Relaxed structures: In0.375Ga0.625As0.875Sb0.125/In0.0625Al0.6875Ga0.25As0.5625Sb0.4375 on InP(001)

Each layer is strained to the substrate's lattice, and an alloy is one quasirandom cell.

A superlattice of the two layers (Al16As34Ga22In10Sb14), relaxed in r2SCAN:
96
Lattice="8.3226 0 0 0 8.3226 0 0 0 35.3056" pbc="T T T"
In 0.02 4.08 0.751
Ga 4.158 4.147 0.805
In 4.154 0.014 0.94
In 0.015 0.068 0.854
As 6.159 4.137 2.243
As 2.18 4.138 2.295
As 6.268 0.027 2.435
As 2.063 0.027 2.488
Ga 6.235 6.197 3.643
Ga 6.215 2.132 3.72
Ga 2.104 6.196 3.715
Ga 2.123 2.133 3.79
As 8.295 6.136 4.995
As 8.292 2.2 5.071
As 4.207 6.231 5.068
As 4.208 2.091 5.174
Ga 4.252 4.203 6.496
Ga 8.224 4.204 6.488
Ga 4.254 8.278 6.495
In 8.243 8.297 6.499
Sb 2.074 4.236 7.949
As 6.238 4.255 7.942
Sb 2.189 8.244 8.081
As 6.139 8.226 8.057
In 6.2 2.12 9.486
Ga 6.204 6.197 9.478
In 2.116 2.131 9.701
Ga 2.112 6.186 9.655
As 8.28 6.22 10.882
As 4.2 6.113 11.006
As 8.26 2.087 11.088
As 4.223 2.21 11.205
In 4.187 8.274 12.52
In 8.291 8.256 12.536
Ga 4.194 4.212 12.612
In 8.293 4.215 12.582
As 2.171 4.196 14.052
As 6.152 4.199 14.117
As 2.087 8.296 14.064
As 6.229 8.292 14.123
Ga 2.098 2.069 15.388
Ga 6.222 2.067 15.426
Ga 2.114 6.262 15.456
Ga 6.208 6.263 15.504
As 4.149 2.049 16.807
As 0.009 2.054 16.756
As 0.011 6.278 16.801
As 4.147 6.28 16.896
Al 0.007 4.157 18.044
Al 4.152 4.132 18.139
Al 0.013 0.013 18.21
Ga 4.152 0.04 18.29
As 6.275 0.028 19.621
As 2.046 0.035 19.668
Sb 2.036 4.134 19.672
Sb 6.282 4.141 19.656
Al 2.051 6.348 21.091
Ga 6.272 6.36 21.065
Al 1.957 1.983 21.197
Ga 6.341 1.969 21.15
Sb 4.18 2.105 22.623
Sb 4.184 6.209 22.611
As 8.293 2.015 22.677
Sb 8.301 6.287 22.704
Al 8.222 4.034 24.112
Al 8.302 0.109 24.246
Al 4.294 4.158 24.241
In 4.16 8.316 24.373
As 1.93 0.047 25.75
Sb 2.053 4.134 25.662
As 6.301 4.122 25.685
As 6.373 0.033 25.757
Al 6.275 2.065 27.141
Ga 6.363 6.251 27.054
Al 1.933 6.35 27.116
Al 2.049 1.99 27.225
As 4.184 2.009 28.507
Sb 4.176 6.279 28.529
As 8.298 2.045 28.582
As 8.297 6.288 28.588
Al 8.319 4.163 29.848
Al 4.167 4.018 29.902
Al 8.294 0.015 30.039
Ga 4.203 0.097 30.086
As 2.073 0.049 31.42
Sb 2.061 4.129 31.44
As 6.258 0.047 31.497
Sb 6.263 4.132 31.462
Al 2.112 6.362 32.84
Ga 6.209 6.337 32.895
Al 1.979 1.977 32.97
Ga 6.337 2.005 33.014
As 0.017 2.024 34.429
Sb 0.012 6.285 34.389
Sb 4.152 2.111 34.479
Sb 4.147 6.215 34.498
